Relaxed surfaces of GaRuO4 (P21/c)

Miller indices refer to the conventional cell with roughly a = 5.5 Å, b = 4.6 Å, c = 5.5 Å, beta = 112.5°. A slab's termination, or an adsorbate's site, needn't be the most stable one. Unless it was free, the lattice is the bulk crystal's, which may come from another functional.

A (11-1) slab (16 Ga, 64 O and 16 Ru atoms), relaxed in r2SCAN:
96
Lattice="7.0921 0 0 -2.0368 10.8709 0 0 0 26.5886" pbc="T T F"
O 4.881 2.792 7.144
O 0.317 8.227 7.145
O 6.063 5.429 7.21
O 1.498 10.865 7.21
O 6.011 0.497 8.315
O 2.372 2.24 8.309
O 0.173 3.246 8.344
Ru 5.46 4.076 8.276
O 3.658 4.934 8.322
O 1.447 5.933 8.314
O 4.899 7.676 8.309
O 2.701 8.681 8.344
Ru 0.895 9.511 8.277
O -0.907 10.369 8.322
Ga 4.203 1.401 8.378
Ga -0.361 6.836 8.378
Ga 0.641 1.374 8.648
Ru 1.924 4.09 8.558
Ga 3.169 6.809 8.648
Ru 4.452 9.526 8.558
O 3.552 0.007 9.7
O 4.82 2.721 9.653
O -1.013 5.443 9.7
O 0.256 8.156 9.653
O 1.95 4.081 10.411
O 4.477 9.516 10.411
O 0.643 1.348 10.496
O 3.17 6.783 10.496
Ru 3.576 0.011 11.588
Ga 4.844 2.719 11.551
Ru -0.989 5.446 11.587
Ga 0.28 8.154 11.551
O 5.346 0.797 11.652
O 3.055 1.865 11.666
O -0.476 3.578 11.666
O 4.336 4.63 11.705
O 0.781 6.232 11.652
O 5.583 7.301 11.666
O 2.052 9.013 11.666
O -0.229 10.065 11.705
Ga 1.272 2.698 11.751
Ru 2.562 5.431 11.769
Ga 3.8 8.133 11.751
Ru -2.002 10.866 11.769
O 1.95 4.089 12.95
O 4.478 9.524 12.95
O 0.612 1.317 12.987
O 3.14 6.752 12.987
O 4.814 2.66 13.639
O -0.94 5.432 13.602
O 0.249 8.095 13.639
O 1.587 10.867 13.602
Ru 4.202 1.318 14.82
Ga 5.492 4.051 14.838
Ru -0.362 6.753 14.82
Ga 0.928 9.486 14.838
O 5.983 0.516 14.937
O 2.428 2.119 14.883
O 0.148 3.171 14.922
O 3.709 4.883 14.923
O 1.419 5.952 14.937
O 4.956 7.554 14.884
O 2.676 8.606 14.922
O -0.856 10.319 14.923
Ru 0.661 1.302 15.001
Ga 1.92 4.03 15.038
Ru 3.189 6.738 15.001
Ga 4.448 9.465 15.038
O -0.971 5.401 16.093
O 1.557 10.837 16.093
O 4.815 2.668 16.178
O 0.25 8.104 16.178
O 0.685 1.306 16.888
O 1.944 4.028 16.935
O 3.213 6.741 16.888
O 4.472 9.463 16.936
Ga -0.969 5.375 17.941
Ga 1.559 10.81 17.941
Ru 4.84 2.658 18.031
Ru 0.275 8.094 18.031
O -0.501 3.503 18.245
Ga 2.561 5.348 18.211
O 2.027 8.938 18.245
Ga -2.003 10.783 18.211
O 5.318 0.816 18.274
O 3.106 1.815 18.266
Ru 1.305 2.673 18.312
O 4.393 4.508 18.28
O 0.753 6.251 18.274
O 5.634 7.25 18.267
Ru 3.832 8.108 18.312
O -0.172 9.944 18.28
O 0.701 1.319 19.379
O 1.883 3.957 19.444
O 3.229 6.755 19.379
O 4.411 9.392 19.444
